Computed properties of RaMg2SeS2 (Immm)

This crystal was derived from RaMg2S3 (Immm; itself a constructed crystal) by replacing 33.3% of the S by Se in an ordered pattern.

The geometry is from r2SCAN (our DFT code, 540 eV cutoff) under symmetry constraints. Single-point runs followed with the hybrid HSE06 (our DFT code). Values from PBEsol (our DFT code) and the machine-learned potential PET-MAD-S 1.6 follow a separate relaxation.

Computing times, on virtual CPUs of a shared Intel Xeon server
Method | k-points | One run
r2SCAN (our DFT code) | 6×6×6 | 2.4 min on 1 CPU
PBEsol (our DFT code) | 6×6×6 | 98 s on 1 CPU
mBJ (VASP) | 6×6×6 | not given
TASK (VASP) | 6×6×6 | not given
HSE06 (our DFT code) | 4×4×4 | 2.7 min on 2 CPUs
HISS (our DFT code) | 4×4×4 | 2.9 min on 2 CPUs
PET-MAD-S 1.6 | n/a | under 1 s on 1 CPU
One run is the wall time to compute the 6-atom cell from scratch, at fixed geometry with those k-points, plus any analysis of its bands, orbitals and charges, which differs between methods.

Spin-orbit coupling is left out of the properties listed below, though the crystal holds Ra. The formation energy's elemental references include the S8 molecule.

Property | Method and value
Band gap (eV) | r2SCAN gives 2.52, HSE06 gives 2.96, PBEsol gives 1.87
Formation energy (eV/atom) | r2SCAN gives −1.836, PBEsol gives −1.593
Volume per atom (Å³) | r2SCAN gives 25.00, PBEsol gives 24.33, PET-MAD-S 1.6 gives 25.25
Mean static permittivity | r2SCAN gives 14.7, PBEsol gives 14.8
Bulk modulus (GPa) | PBEsol gives 54, PET-MAD-S 1.6 gives 51
Harmonic-mean electron mass (m_e) | r2SCAN gives 0.423, PBEsol gives 0.396
Harmonic-mean hole mass (m_e) | r2SCAN gives 0.47, PBEsol gives 0.41

In r2SCAN the gap is indirect; the valence edge is mainly Se p and S p; the conduction edge is mainly Ra d.

At 0 K, r2SCAN finds no imaginary vibration at the zone centre.

{"space_group": "Immm (No. 71)", "abc_angstrom": [4.231, 5.326, 13.315], "angles": [90, 90, 90], "sites": [["Mg", "4i", 0, 0, 0.3044], ["Se", "2c", 0, 0, 0.5], ["S", "4j", 0.5, 0, 0.2041], ["Ra", "2a", 0, 0, 0]]}

Ra has 4 S at 3.44 and 4 Se at 3.40 Å; Mg has 4 S at 2.50 to 2.67 and 1 Se at 2.60 Å.